Relaxed crystal structures

BiCdO2Br (I4mm), relaxed in r2SCAN+D3:
{"group": "I4mm", "cell": {"a": 3.887, "c": 12.44}, "sites": [["Bi", "2a", 0, 0, 0], ["Cd", "2a", 0, 0, 0.3216], ["O", "4b", 0, 0.5, 0.4149], ["Br", "2a", 0, 0, 0.6844]]}

BiB3O6 (C2), relaxed in r2SCAN+D3:
{"group": "C2", "cell": {"a": 7.188, "b": 4.863, "c": 6.498, "beta": 104.88}, "sites": [["Bi", "2b", 0, 0.69, 0.5], ["B", "2a", 0, 0.0008, 0], ["B", "4c", 0.7519, 0.1496, 0.195], ["O", "4c", 0.8561, 0.1742, 0.0516], ["O", "4c", 0.5917, 0.3178, 0.1828], ["O", "4c", 0.793, 0.9966, 0.3772]]}

BiVO4 (I41/a), relaxed in r2SCAN+D3:
{"group": "I4_1/a", "origin": 2, "cell": {"a": 5.108, "c": 11.569}, "sites": [["Bi", "4a", 0, 0.25, 0.125], ["V", "4b", 0, 0.25, 0.625], ["O", "16f", 0.1397, 0.001, 0.7041]]}

BiOCl (P4/nmm), relaxed in r2SCAN+D3:
{"group": "P4/nmm", "origin": 2, "cell": {"a": 3.886, "c": 7.393}, "sites": [["Bi", "2c", 0.25, 0.25, 0.1697], ["O", "2a", 0.75, 0.25, 0], ["Cl", "2c", 0.25, 0.25, 0.6496]]}

BiAl(BO3)2 (C2), relaxed in r2SCAN+D3:
{"group": "C2", "cell": {"a": 7.74, "b": 4.983, "c": 6.745, "beta": 105.26}, "sites": [["Bi", "2b", 0, 0.728, 0.5], ["Al", "2a", 0, 0.0514, 0], ["B", "4c", 0.7547, 0.1884, 0.2204], ["O", "4c", 0.8536, 0.2489, 0.0894], ["O", "4c", 0.5994, 0.3367, 0.2086], ["O", "4c", 0.7945, 0.0085, 0.3788]]}

BiTaO4 (Cmc21), relaxed in r2SCAN+D3:
{"group": "Cmc2_1", "cell": {"a": 3.92, "b": 15.016, "c": 5.568}, "sites": [["Bi", "4a", 0, 0.1905, 0], ["Ta", "4a", 0, 0.4168, 0.0285], ["O", "4a", 0, 0.093, 0.5433], ["O", "4a", 0, 0.3028, 0.2558], ["O", "4a", 0, 0.3217, 0.7806], ["O", "4a", 0, 0.4791, 0.3406]]}

BiTaO4 (P21), relaxed in r2SCAN+D3:
{"group": "P2_1", "cell": {"a": 3.936, "b": 5.552, "c": 7.768, "beta": 105.17}, "sites": [["Bi", "2a", 0.1721, 0, 0.38], ["Ta", "2a", 0.4392, 0.0244, 0.8334], ["O", "2a", 0.0883, 0.5338, 0.1855], ["O", "2a", 0.3022, 0.2511, 0.6063], ["O", "2a", 0.3174, 0.7751, 0.6426], ["O", "2a", 0.4751, 0.3352, 0.9579]]}

BiNbO4 (P21), relaxed in r2SCAN+D3:
{"group": "P2_1", "cell": {"a": 4.016, "b": 5.512, "c": 7.739, "beta": 106.24}, "sites": [["Bi", "2a", 0.1446, 0, 0.3769], ["Nb", "2a", 0.4697, 0.0247, 0.834], ["O", "2a", 0.0857, 0.5349, 0.1838], ["O", "2a", 0.2983, 0.2526, 0.6037], ["O", "2a", 0.3137, 0.7751, 0.6444], ["O", "2a", 0.4688, 0.3415, 0.9542]]}

BiNbO4 (Cc), relaxed in r2SCAN+D3:
{"group": "Cc", "cell": {"a": 12.111, "b": 4.952, "c": 5.666, "beta": 100.7}, "sites": [["Bi", "4a", 0, 0.2777, 0.25], ["Nb", "4a", 0.2543, 0.2582, 0.0247], ["O", "4a", 0.2082, -0.0154, 0.7359], ["O", "4a", 0.8155, 1.0246, 0.2539], ["O", "4a", 0.1056, 0.4131, 0.9437], ["O", "4a", 0.911, 0.5894, 0.0404]]}

BiVO4 (P21), no spin, relaxed in r2SCAN+D3:
{"group": "P2_1", "cell": {"a": 4.199, "b": 5.277, "c": 7.202, "beta": 108.41}, "sites": [["Bi", "2a", 0.111, 0, 0.3557], ["V", "2a", 0.5001, 0.012, 0.8315], ["O", "2a", 0.1166, 0.52, 0.1776], ["O", "2a", 0.2932, 0.2442, 0.614], ["O", "2a", 0.3118, 0.7727, 0.6391], ["O", "2a", 0.4812, 0.3057, 0.9766]]}

BiVO4 (Cc), no spin, relaxed in r2SCAN+D3:
{"group": "Cc", "cell": {"a": 4.106, "b": 13.725, "c": 5.284, "beta": 90.12}, "sites": [["Bi", "4a", 0.06, 0.1786, 0], ["V", "4a", 0.0816, 0.4167, 0.0159], ["O", "4a", 0.9794, 0.0872, 0.5242], ["O", "4a", 1.01, 0.3059, 0.2503], ["O", "4a", 1.0076, 0.3212, 0.7765], ["O", "4a", 0.988, 0.4859, 0.3177]]}

BiNbO4 (P2/c), relaxed in PBE:
{"group": "P2/c", "cell": {"a": 5.288, "b": 5.745, "c": 5.409, "beta": 95.71}, "sites": [["Bi", "2f", 0.5, 0.7231, 0.25], ["Nb", "2e", 0, 0.1832, 0.25], ["O", "4g", 0.2154, 0.9262, 0.4896], ["O", "4g", 0.2462, 0.3976, 0.3872]]}

NaBiO2 (C2/c), relaxed in r2SCAN+D3:
{"group": "C2/c", "cell": {"a": 7.309, "b": 7.101, "c": 5.862, "beta": 127.49}, "sites": [["Bi", "4e", 0, 0.121, 0.25], ["Na", "4e", 0, 0.628, 0.25], ["O", "8f", 0.2127, 0.922, 0.2494]]}

SrBiO2Cl (Cmcm), relaxed in r2SCAN+D3:
{"group": "Cmcm", "cell": {"a": 5.705, "b": 12.291, "c": 5.592}, "sites": [["Sr", "4c", 0, 0.389, 0.25], ["Bi", "4c", 0, 0.083, 0.25], ["Cl", "4c", 0, 0.7446, 0.25], ["O", "8e", 0.2336, 0, 0]]}
